Relaxed structures from a DFT study of gaseous TaPhF4; name: tetrafluoro(phenyl)tantalum

They can include metastable forms and fragments. An ion may have rearranged or come apart. Learned potentials proposed many of the starting structures.

The neutral form of TaPhF4 (6 C, 4 F, 5 H and 1 Ta atoms, singlet), relaxed in ωB97X-D3(BJ):
16
pbc="F F F"
Ta 0.084 0.283 2.473
C 0.486 -1.141 -0.243
C 0.434 -1.299 -1.628
C -0.087 -0.279 -2.428
C -0.555 0.9 -1.845
C -0.502 1.063 -0.46
C 0.018 0.043 0.365
H 0.894 -1.947 0.372
H 0.801 -2.222 -2.084
H -0.128 -0.405 -3.514
H -0.963 1.699 -2.471
H -0.869 1.991 -0.017
F -0.595 2.032 2.311
F -1.468 -0.229 3.366
F 0.767 -1.462 2.665
F 1.682 0.973 3.137

The cation of TaPhF4 (6 C, 4 F, 5 H and 1 Ta atoms, charge +1, doublet), relaxed in ωB97X-D3(BJ):
16
pbc="F F F"
Ta -0.263 0.047 2.605
C 0.535 -1.079 -0.275
C 0.683 -1.109 -1.721
C 0.257 -0.045 -2.505
C -0.318 1.044 -1.86
C -0.466 1.065 -0.414
C -0.041 0.007 0.398
H 0.894 -1.946 0.287
H 1.142 -1.991 -2.179
H 0.369 -0.063 -3.592
H -0.671 1.908 -2.433
H -0.931 1.95 0.032
F -1.082 1.692 2.239
F -1.781 -0.672 3.342
F 0.6 -1.611 2.471
F 1.074 0.805 3.608

The anion of TaPhF4 (6 C, 4 F, 5 H and 1 Ta atoms, charge -1, doublet), relaxed in ωB97X-D3(BJ):
16
pbc="F F F"
Ta 0.073 0.276 2.462
C 0.784 -0.95 -0.269
C 0.738 -1.104 -1.652
C -0.075 -0.276 -2.441
C -0.844 0.713 -1.807
C -0.8 0.874 -0.425
C 0.015 0.046 0.4
H 1.429 -1.614 0.318
H 1.346 -1.882 -2.128
H -0.11 -0.399 -3.528
H -1.486 1.37 -2.406
H -1.41 1.658 0.039
F 0.291 2.21 2.586
F -1.767 0.646 2.931
F -0.127 -1.572 3.049
F 1.944 0.003 2.87

The neutral form of TaPhF3 (6 C, 3 F, 5 H and 1 Ta atoms, doublet), relaxed in ωB97X-D3(BJ):
15
pbc="F F F"
Ta -1.323 1.862 1.392
C 0.892 0.712 -0.449
C 1.591 -0.265 -1.159
C 1.155 -1.592 -1.14
C 0.016 -1.939 -0.41
C -0.683 -0.964 0.302
C -0.259 0.383 0.297
H 1.253 1.745 -0.475
H 2.484 0.01 -1.728
H 1.704 -2.358 -1.695
H -0.328 -2.977 -0.391
H -1.569 -1.258 0.874
F -2.784 2.818 0.687
F 0.033 3.158 1.34
F -2.182 0.666 2.555

The cation of TaPhF3 (6 C, 3 F, 5 H and 1 Ta atoms, charge +1, singlet), relaxed in ωB97X-D3(BJ):
15
pbc="F F F"
Ta -0.843 1.626 1.81
C 0.888 0.735 -0.462
C 1.299 -0.129 -1.47
C 0.706 -1.393 -1.587
C -0.298 -1.81 -0.703
C -0.722 -0.96 0.31
C -0.131 0.324 0.436
H 1.36 1.72 -0.373
H 2.084 0.176 -2.165
H 1.035 -2.068 -2.382
H -0.744 -2.803 -0.807
H -1.504 -1.297 1.001
F -2.222 2.506 1.002
F 0.532 2.759 2.191
F -1.439 0.614 3.201

The anion of TaPhF3 (6 C, 3 F, 5 H and 1 Ta atoms, charge -1, singlet), relaxed in ωB97X-D3(BJ):
15
pbc="F F F"
Ta -1.416 1.938 1.369
C 0.896 0.671 -0.481
C 1.643 -0.311 -1.141
C 1.245 -1.65 -1.086
C 0.097 -1.989 -0.363
C -0.639 -0.994 0.291
C -0.271 0.369 0.254
H 1.229 1.713 -0.538
H 2.542 -0.031 -1.703
H 1.825 -2.423 -1.602
H -0.225 -3.035 -0.309
H -1.534 -1.285 0.852
F -2.766 3.293 1.621
F -0.09 3.199 0.803
F -2.537 0.535 2.032
